Relaxed point defects in BaGe4O9 (P321)

Each is one defect in a periodic cell, named by the atoms that it adds and removes. Nearby atoms may have rearranged, and its site needn't be the most stable one. Unless it was free, the lattice is the bulk crystal's, which may come from another functional.

One interstitial Ga atom (Ba6GaGe24O54, charge +3), loosely relaxed in r2SCAN:
85
Lattice="0 0 -9.5098 5.8247 -10.0887 0 -5.8247 -10.0887 0" pbc="T T T"
Ba -1.981 -10.075 -9.482
Ge -5.768 -10.02 -9.464
Ba 3.838 -6.735 -9.493
Ba -1.792 -3.294 -9.484
Ge -0.005 -13.482 -9.049
O -1.319 -5.934 -8.967
O 1.271 -5.901 -9.015
O 0.001 -8.344 -8.907
O 4.638 -10.947 -8.407
O -1.595 -12.88 -8.334
O -4.351 -10.628 -8.344
O -0.222 -18.61 -8.234
O -0.13 -15.158 -8.168
O -3.378 -7.793 -8.138
O 2.715 -8.923 -7.981
O 0.69 -3.261 -8.004
Ge -2.199 -6.567 -7.589
O 1.084 -13.034 -7.518
Ge 1.022 -8.612 -7.514
Ge 1.033 -4.968 -7.539
O 2.803 -15.112 -7.249
Ge 1.072 -18.234 -7.075
Ge -4.664 -11.86 -7.125
Ge 3.881 -9.997 -7.135
O 0.238 -10.137 -6.983
O 2.72 -4.991 -6.914
Ge 1.043 -14.913 -6.847
Ge -2.129 -13.595 -6.823
Ge 1.146 -11.572 -6.489
O -1.413 -7.583 -6.36
O -0.262 -5.18 -6.359
O 2.871 -11.277 -6.307
O 1.274 -7.347 -6.321
O -3.136 -12.246 -6.217
O 0.89 -16.666 -6.043
O -0.016 -1.397 -5.872
O -0.82 -14.283 -5.81
O -4.349 -9.252 -5.767
O 4.603 -9.112 -5.79
Ge -0.169 -6.725 -5.268
O 1.607 -14.309 -5.166
O 0.288 -11.894 -5
Ba -1.66 -3.226 -4.859
Ba 3.726 -6.75 -4.821
Ba -1.926 -10.117 -4.724
Ge -5.736 -9.969 -4.706
Ga 1.763 -16.066 -4.326
Ge 0.027 -13.566 -4.291
O -1.657 -5.988 -4.287
O 1.162 -5.901 -4.218
O -0.126 -8.214 -4.139
O -0.195 -18.537 -3.562
O -1.615 -13.061 -3.628
O 4.697 -10.932 -3.618
O -4.334 -10.643 -3.621
O 0.096 -15.34 -3.472
O 2.674 -8.952 -3.318
O -3.507 -7.527 -3.28
O 0.596 -3.248 -3.178
O 0.99 -13.11 -2.756
Ge 0.98 -8.622 -2.837
Ge 0.972 -4.947 -2.777
Ge -2.011 -6.472 -2.589
O 2.607 -15.195 -2.539
Ge -4.726 -11.808 -2.366
O 0.208 -10.186 -2.413
Ge 3.805 -10.019 -2.403
Ge 0.902 -18.168 -2.213
Ge -2.207 -13.578 -2.067
O 2.619 -4.967 -2.1
Ge 0.897 -14.992 -1.797
Ge 1.075 -11.609 -1.785
O -0.454 -5.385 -1.781
O 2.803 -11.294 -1.596
O 1.288 -7.413 -1.59
O -3.15 -12.185 -1.519
O -1.427 -7.703 -1.482
O 0.487 -16.703 -1.278
O -0.896 -14.276 -1.072
O -4.405 -9.308 -1.062
O 4.61 -9.123 -1.098
O -0.045 -1.458 -1.065
O 1.523 -14.098 -0.387
Ge -0.058 -6.838 -0.442
O 0.174 -11.799 -0.293

Ga in place of one Ba atom (Ba5GaGe24O54, charge +1), loosely relaxed in r2SCAN:
84
Lattice="0 0 -9.5098 5.8247 -10.0887 0 -5.8247 -10.0887 0" pbc="T T T"
Ba 3.827 -13.432 -9.498
Ge -0.11 -13.436 -9.066
Ga -3.266 -12.35 -9.082
O -1.35 -5.89 -9.1
O 0.037 -8.132 -8.984
O 1.429 -5.78 -8.954
O -0.138 -18.775 -8.432
O 1.176 -12.32 -8.359
O 4.602 -11.053 -8.375
O -4.23 -10.845 -8.405
O -1.64 -12.552 -8.155
O -3.314 -7.889 -8.179
O 2.646 -8.953 -7.983
O 1.23 -3.143 -7.971
Ge -2.123 -6.661 -7.728
O -0.206 -14.528 -7.532
Ge 0.96 -8.415 -7.547
Ge 1.315 -4.937 -7.423
O 2.746 -15.279 -7.243
Ge 3.711 -10.127 -7.16
Ge -4.724 -8.339 -7.23
O -2.807 -14.992 -6.95
Ge 0.97 -11.464 -6.851
Ge -4.511 -11.681 -6.793
O 0.245 -9.855 -6.774
Ge 1.098 -15.308 -6.579
Ge -1.812 -13.511 -6.543
O 1.389 -7.06 -6.464
O -1.221 -7.453 -6.445
O -0.104 -4.935 -6.363
O 0.509 -16.975 -6.343
O 2.672 -11.356 -6.319
O -3.029 -12.222 -5.96
O -4.43 -9.651 -6.033
O 4.531 -9.262 -5.863
O -0.223 -12.274 -5.81
O -0.113 -1.587 -5.773
Ge -0.049 -6.529 -5.294
O -1.24 -14.433 -5.119
O 1.411 -14.427 -5.094
Ba 3.724 -6.807 -4.787
Ba 3.909 -13.367 -4.703
Ge 5.746 -10.096 -4.712
Ba -1.826 -10.041 -4.718
Ge 0.05 -13.444 -4.286
O 0.039 -8.113 -4.315
O -1.462 -5.851 -4.296
O 1.274 -5.821 -4.202
O -0.126 -18.602 -3.727
O 4.545 -10.974 -3.553
O -4.395 -10.578 -3.62
O 1.377 -12.425 -3.518
O -1.31 -12.479 -3.393
O 2.533 -8.961 -3.296
O -3.221 -7.96 -3.281
O 0.762 -3.106 -3.338
Ge -2.081 -6.649 -2.866
O -0.12 -14.648 -2.781
Ge 0.843 -8.383 -2.761
Ge 1.246 -4.745 -2.819
O -2.828 -14.907 -2.52
Ge 3.563 -10.076 -2.379
O 0.05 -9.96 -2.431
Ge -4.732 -8.429 -2.441
Ge -4.678 -11.765 -2.331
O -3.011 -5.243 -2.244
Ge 0.869 -11.479 -2.105
Ge -1.712 -13.562 -2.023
O -0.926 -7.481 -1.834
Ge 1.112 -15.392 -1.734
O 0.033 -5.005 -1.561
O 0.557 -17.054 -1.503
O 1.544 -7.284 -1.55
O -3.17 -12.371 -1.399
O 2.517 -11.214 -1.439
O -4.468 -9.671 -1.204
O -0.28 -12.326 -1.056
O 4.524 -9.297 -1.124
O -0.032 -1.698 -0.999
Ge 0.126 -6.58 -0.508
O -1.476 -14.361 -0.413
O 1.267 -14.478 -0.252
Ba 3.817 -6.873 -0.057
Ge -0.031 -0.086 -0.033
